Relaxed surfaces of Sr3Ga3Ge2SbO14 (P321)

Miller indices refer to the conventional cell with roughly a = 8.4 Å, c = 5.1 Å. A slab's termination, or an adsorbate's site, needn't be the most stable one. Unless it was free, the lattice is the bulk crystal's, which may come from another functional.

A (10-10) slab (6 Ga, 4 Ge, 28 O, 2 Sb and 6 Sr atoms), relaxed in r2SCAN:
46
Lattice="5.1297 0 0 0 8.3793 0 0 0 30.4574" pbc="T T F"
O 2.95 7.244 7.873
Sr 5.067 6.396 8.587
Ge 2.576 8.336 9.142
O 3.3 1.567 9.151
O 0.903 8.34 9.539
O 3.919 4.393 9.923
Ga 2.819 2.927 10.194
O 3.434 7.593 10.593
O 1.154 5.587 10.669
O 1.111 2.798 10.84
Sb 5.12 4.275 11.502
Sr 0.041 0.606 11.648
Ga 2.55 6.347 11.586
O 3.742 2.759 11.994
O 3.877 5.446 12.508
O 1.619 7.301 12.916
O 1.062 4.264 13.164
Ga 2.513 3.168 13.347
O 1.655 1.562 13.795
O 4.114 0.008 14.093
Ge 2.4 8.361 14.088
Sr 5.125 5.975 14.657
O 3.483 3.62 14.856
O 1.646 7.809 15.601
Sr 0.005 1.786 15.8
O 1.016 4.198 16.364
Ge 2.73 4.171 16.37
O 3.475 5.752 16.663
Ga 2.617 7.357 17.11
O 4.068 0.075 17.294
O 3.51 3.112 17.541
O 1.253 1.257 17.95
O 1.388 6.948 18.464
Sr 5.089 4.796 18.81
Ga 2.58 2.158 18.872
Sb 0.01 0.085 18.955
O 4.019 6.988 19.618
O 3.976 1.398 19.789
O 1.695 3.403 19.864
Ga 2.311 7.117 20.263
O 1.21 0.204 20.535
O 4.227 4.151 20.918
Ge 2.554 4.146 21.315
O 1.83 5.757 21.306
Sr 0.063 2.206 21.871
O 2.18 3.054 22.584

A (11-21) slab (12 Ga, 8 Ge, 56 O, 4 Sb and 12 Sr atoms), relaxed in r2SCAN with the first 34 atoms held:
92
Lattice="9.8248 0 0 -0.8949 9.784 0 0 0 28.3718" pbc="T T F"
Ge 4.094 0.898 12.03
O 0.482 2.25 12.128
Sr 7.399 1.954 12.17
O 5.835 5.427 12.193
Sr 1.272 7.546 12.17
Ga 7.572 5.657 12.733
O 8.659 7.133 12.683
Ga 4.943 8.056 12.733
O 1.263 4.972 12.93
O 5.329 0.053 12.972
Sr 3.826 4.192 13.096
O 3.14 1.719 13.271
O 0.072 9.454 13.309
O 3.49 7.081 13.386
Ga 1.321 1.447 13.591
Sb 8.035 8.803 13.56
O 6.314 7.884 13.939
O 8.447 0.844 14.182
O 5.877 2.851 14.19
O 7.677 5.155 14.529
O 1.024 2.511 15.054
Ge 3.046 6.925 15.089
O 1.302 7.212 15.073
Ge 6.772 3.832 15.275
Sr 4.845 0.697 15.414
Sr 0.252 4.889 15.414
O 3.16 5.184 15.373
O 8.513 8.362 15.438
O 2.407 0.283 15.927
Ga 8.517 1.206 15.978
Ga 0.426 8.591 15.978
O 8.007 2.987 16.217
O 3.942 7.907 16.175
Sr 6.504 7.126 16.341
O -0.459 6.553 7.872
O 1.317 9.106 8.124
O 5.502 1.451 8.501
O 4.123 6.138 8.749
Ge 0.443 7.715 8.717
Ge 7.123 1.046 8.861
O 3.003 3.226 8.946
Sr 3.531 8.534 8.945
Sr 8.392 4.746 9.031
O 6.395 9.142 8.96
O 8.387 2.059 9.325
Ga 4.693 2.92 9.472
Ga 2.508 5.061 9.497
Sr 1.369 1.219 9.573
O 6.002 4.186 9.558
O 1.674 6.813 9.722
O 7.085 6.573 10.044
O -0.526 8.606 9.989
O 0.81 4.179 10.087
Sb 5.252 5.869 10.325
Ga 7.523 8.322 10.28
O 3.6 4.993 10.989
O 4.791 7.717 10.964
O 2.259 9.731 10.956
O 5.006 2.166 11.215
Ge 0.411 3.999 11.784
O 8.469 4.275 11.831
O 7.235 9.362 11.814
O 5.815 4.636 16.518
O 7.039 0.255 16.634
Sb 1.724 1.946 16.826
O 3.762 2.541 16.805
Ga 3.999 4.398 16.773
O 0.02 1.085 17.234
O 1.492 3.795 17.479
O 8.516 5.854 17.566
O 0.447 8.205 17.854
O 3.883 5.516 18.213
Ge 6.681 0.053 18.349
O 4.922 0.292 18.434
O 5.826 8.083 18.547
Sr 2.977 7.771 18.563
O 2.31 1.365 18.673
Ga 4.049 1.877 18.656
Sr 7.772 3.525 18.697
Ge -0.427 6.865 18.655
O 7.619 1.035 19.366
O 5.134 3.107 19.378
Ga 1.293 4.219 19.39
O 0.977 6.073 19.376
Sr 0.137 0.692 19.679
O 0.003 3.088 19.868
Sb 4.529 4.911 19.925
O 6.492 5.205 19.872
Ga 6.497 7.041 19.915
O 8.278 7.633 19.87
O 2.85 4.193 20.483
O 4.654 6.762 20.608

A (20-21) slab (12 Ga, 8 Ge, 56 O, 4 Sb and 12 Sr atoms), relaxed in r2SCAN with the first 43 atoms held:
92
Lattice="8.3793 0 0 4.1897 12.5665 0 0 0 28.7287" pbc="T T F"
O 10.987 8.464 11.851
O 9.836 11.221 11.909
O 2.897 1.506 11.982
Ga 9.407 9.442 12.034
Ga 5.217 3.119 12.09
O 7.087 11.056 12.142
Sb 8.379 12.564 12.062
Sr 11.97 12.564 12.062
O 5.647 1.341 12.215
O 6.798 4.097 12.273
Sr 2.395 5.981 12.486
Ge 4.19 8.953 12.471
O 4.025 4.134 13.044
O 9.364 3.5 13.117
O 4.787 7.48 13.243
Ga 2.135 2.092 13.543
O 4.19 10.354 13.462
O 8.379 6.395 13.624
O 8.977 9.27 13.843
O 4.025 0.049 14.042
O 0.984 0.683 13.969
Ge 8.379 7.796 14.615
Sr 6.584 10.768 14.6
O 6.798 0.086 14.814
O 5.647 2.842 14.871
O 2.897 5.694 14.944
Ga 5.217 1.064 14.996
Sb 4.19 4.186 15.024
Sr 7.78 4.186 15.024
O 2.897 2.677 15.104
Ga 5.217 7.307 15.053
O 5.647 5.529 15.177
O 6.798 8.285 15.235
Ge 8.379 0.575 15.433
Sr 10.774 10.169 15.448
O 4.025 8.322 16.006
O 9.364 7.688 16.079
O 4.787 11.668 16.206
O 8.379 1.976 16.424
Ga 2.135 6.28 16.505
O 8.379 10.583 16.587
O 4.787 0.891 16.805
O 9.364 4.871 16.931
O 5.107 4.244 7.805
O 0.592 0.965 7.907
O 4.13 10.456 8.071
O 8.029 4.647 8.298
Sr 6.919 2.625 8.488
Ge 4.283 12.055 8.622
O 9.857 7.104 8.912
O 7.052 9.835 9.001
Ga 9.43 5.274 9.134
Sr 3.742 8.343 9.051
O 2.572 4.263 9.183
Sb 8.444 8.477 9.16
O 9.889 9.764 9.237
Ge 4.336 4.609 9.287
O 6.88 0.033 9.365
Sr 2.282 1.763 9.537
Ga 9.719 11.504 9.658
O 4.546 6.142 10.13
O 8.24 12.451 10.07
O 5.226 11.98 10.189
O 4.854 3.212 10.285
O 8.439 2.312 10.634
Ga 6.27 10.527 10.558
O 8.918 5.25 10.982
O 5.185 9.061 11.01
O 8.227 8.379 11.089
Ge 8.397 3.688 11.649
Sr 6.564 6.501 11.689
O 4.069 4.232 17.012
Sr 2.256 2.517 17.555
Ga 5.335 5.407 17.603
Ge 8.449 11.966 17.639
O 10.932 9.678 17.651
O 6.752 4.299 17.817
O 3.025 6.748 18.032
O 5.62 7.112 18.031
Sr 7.817 8.432 17.977
O 5.616 9.689 18.03
Ga 5.321 11.487 18.01
Sb 4.052 8.422 18.052
O 6.837 12.527 18.171
Sr 6.979 1.763 18.463
Ge 8.401 4.798 18.467
O 12.276 12.154 18.935
O 8.867 3.255 19.116
O 8.312 6.363 19.11
Ga 11.082 10.745 19.148
O 9.502 11.766 19.06
O 3.584 9.21 19.847

A (20-21) slab (12 Ga, 8 Ge, 56 O, 4 Sb and 12 Sr atoms), relaxed in r2SCAN with the first 43 atoms held:
92
Lattice="8.3793 0 0 4.1897 12.5665 0 0 0 28.7287" pbc="T T F"
O 10.987 8.464 11.851
O 9.836 11.221 11.909
O 2.897 1.506 11.982
Ga 9.407 9.442 12.034
Ga 5.217 3.119 12.09
O 7.087 11.056 12.142
Sb 8.379 12.564 12.062
Sr 11.97 12.564 12.062
O 5.647 1.341 12.215
O 6.798 4.097 12.273
Sr 2.395 5.981 12.486
Ge 4.19 8.953 12.471
O 4.025 4.134 13.044
O 9.364 3.5 13.117
O 4.787 7.48 13.243
Ga 2.135 2.092 13.543
O 4.19 10.354 13.462
O 8.379 6.395 13.624
O 8.977 9.27 13.843
O 4.025 0.049 14.042
O 0.984 0.683 13.969
Ge 8.379 7.796 14.615
Sr 6.584 10.768 14.6
O 6.798 0.086 14.814
O 5.647 2.842 14.871
O 2.897 5.694 14.944
Ga 5.217 1.064 14.996
Sb 4.19 4.186 15.024
Sr 7.78 4.186 15.024
O 2.897 2.677 15.104
Ga 5.217 7.307 15.053
O 5.647 5.529 15.177
O 6.798 8.285 15.235
Ge 8.379 0.575 15.433
Sr 10.774 10.169 15.448
O 4.025 8.322 16.006
O 9.364 7.688 16.079
O 4.787 11.668 16.206
O 8.379 1.976 16.424
Ga 2.135 6.28 16.505
O 8.379 10.583 16.587
O 4.787 0.891 16.805
O 9.364 4.871 16.931
O 5.168 4.311 7.835
O 0.588 0.943 7.907
O 4.149 10.431 8.074
O 8.123 4.548 8.225
Sr 6.933 2.581 8.495
Ge 4.28 12.031 8.621
O 9.868 7.084 8.924
O 7.108 9.909 9.025
Ga 9.451 5.259 9.119
Sr 3.727 8.329 9.064
O 2.599 4.25 9.195
Sb 8.437 8.472 9.151
O 9.9 9.746 9.246
O 6.868 0.01 9.344
Ge 4.353 4.614 9.313
Sr 2.269 1.75 9.535
Ga 9.7 11.487 9.652
O 8.247 12.47 10.072
O 4.544 6.137 10.175
O 5.21 11.977 10.198
O 4.877 3.203 10.281
O 8.431 2.293 10.646
Ga 6.267 10.53 10.56
O 8.91 5.234 10.961
O 5.19 9.056 11.012
O 8.231 8.374 11.089
Ge 8.394 3.68 11.648
Sr 6.572 6.512 11.698
O 4.069 4.231 17.012
Sr 2.256 2.517 17.551
Ga 5.333 5.407 17.601
Ge 8.449 11.967 17.638
O 10.927 9.671 17.656
O 6.751 4.301 17.819
O 3.029 6.745 18.031
O 5.623 7.112 18.031
Sb 4.053 8.418 18.048
Sr 7.817 8.43 17.973
O 5.614 9.69 18.034
Ga 5.323 11.488 18.008
O 6.838 12.526 18.173
Sr 6.976 1.761 18.459
Ge 8.4 4.795 18.466
O 12.278 12.155 18.935
O 8.865 3.252 19.116
O 8.315 6.361 19.114
Ga 11.083 10.749 19.144
O 9.506 11.771 19.057
O 3.58 9.209 19.845

A (21-31) slab (15 Ga, 10 Ge, 70 O, 5 Sb and 15 Sr atoms), relaxed in r2SCAN with the first 46 atoms held:
115
Lattice="9.8248 0 0 1.7834 13.1259 0 0 0 28.6657" pbc="T T F"
Sr 3.951 13.02 12.079
O 3.14 4.001 12.168
O 5.329 2.312 12.29
Ga 5.838 0.528 12.499
Ga 1.321 3.816 12.545
O 7.677 7.641 12.537
Ge 3.046 9.495 12.643
O 11.127 9.769 12.556
O 8.513 10.973 12.625
O 0.966 2.025 12.711
O 11.337 12.746 12.678
O 5.877 5.324 12.778
Sb 8.93 1.457 13.115
Ga 10.25 11.329 13.092
O 8.447 3.379 13.267
O 3.16 7.878 13.348
O 6.169 12.87 13.372
Sr 10.077 7.602 13.461
O 3.942 10.715 13.452
Ge 6.772 6.544 13.587
O 7.209 0.659 13.709
O 1.024 5.209 13.7
Sr 6.504 9.999 13.805
Sr 4.845 3.54 14.498
O 5.819 7.646 14.587
O 8.007 5.958 14.709
Ga 8.517 4.173 14.918
O 2.197 0.289 14.975
O 9.408 1.493 15.044
Ga 3.999 7.462 14.964
O 10.355 11.286 14.956
Ge 3.941 0.015 15.062
O 2.407 3.266 15.097
O 3.645 5.67 15.13
O 8.555 8.97 15.197
Ga 1.321 1.848 15.511
Sb 1.783 5.102 15.534
O 1.3 7.024 15.686
O 7.064 3.39 15.791
O 5.839 11.524 15.767
O 4.837 1.234 15.871
Sr 2.931 11.248 15.88
Ge 9.451 10.189 16.006
O 9.887 4.304 16.128
O 3.702 8.855 16.119
Sr 7.399 0.519 16.224
O 2.184 0.313 7.804
O 2.203 10.881 8.199
O 0.743 4.816 8.499
Ge 3.147 12.188 8.696
Sr 6.126 13.091 8.826
Sr 1.326 2.511 8.998
O 6.869 10.792 9.102
Sr 11.082 9.276 9.71
O 0.494 0.243 9.836
O 4.397 11.6 9.875
Ge 10.156 5.601 9.966
O 5.025 4.142 10.136
O 5.805 8 10.108
O 8.405 6.102 10.158
Ga 5.229 9.851 10.168
O 9.823 11.459 10.216
O 3.263 1.724 10.353
O 8.716 9.096 10.409
O 1.389 6.847 10.612
Ga 7.547 7.698 10.611
Ga 10.51 13.049 10.574
Sb 7.954 10.896 10.706
O 7.616 12.892 10.837
O 10.132 4.131 11.031
O 3.514 9.19 10.959
Ge 4.17 3.008 11.112
Sr 7.331 4.01 11.109
Sr 3.949 6.413 11.075
O 8.192 1.518 11.267
O 6.268 10.376 11.584
Sr 7.59 7.104 16.991
O 8.507 11.31 17.019
O 10.71 9.611 17.09
Ga 6.726 11.044 17.272
O 1.427 1.871 17.425
O 4.911 3.947 17.441
Ga 4.045 5.552 17.391
Ga 1.283 7.789 17.365
Ge 6.677 3.658 17.477
O 2.327 5.047 17.457
O 5.117 6.949 17.58
O 11.225 12.705 17.608
O 6.308 9.335 17.725
O 6.625 1.994 18.118
Sb 4.315 8.741 18.055
Sr 3.925 1.783 18.198
O 7.622 4.841 18.195
O 9.728 6.944 18.167
O 3.745 10.691 18.255
Ge 0.461 0.801 18.474
O 2.687 7.868 18.516
O 6.246 12.366 18.525
Sr 9.96 4.377 18.734
Sr 10.565 10.648 19.335
O 9.153 1.842 19.417
O 1.766 0.222 19.518
Ga 4.505 11.796 19.498
Ga 7.39 1.306 19.654
O 7.636 7.476 19.689
Ga 6.746 8.988 19.783
O 4.942 8.928 19.9
O 9.205 12.606 19.924
Ge 9.411 7.232 19.991
O 7.776 10.471 20.09
Sb 7.279 12.315 20.27
O 5.592 1.14 20.428
O 10.123 8.72 20.398
O 9.766 5.702 20.629
O 5.543 11.928 21.02
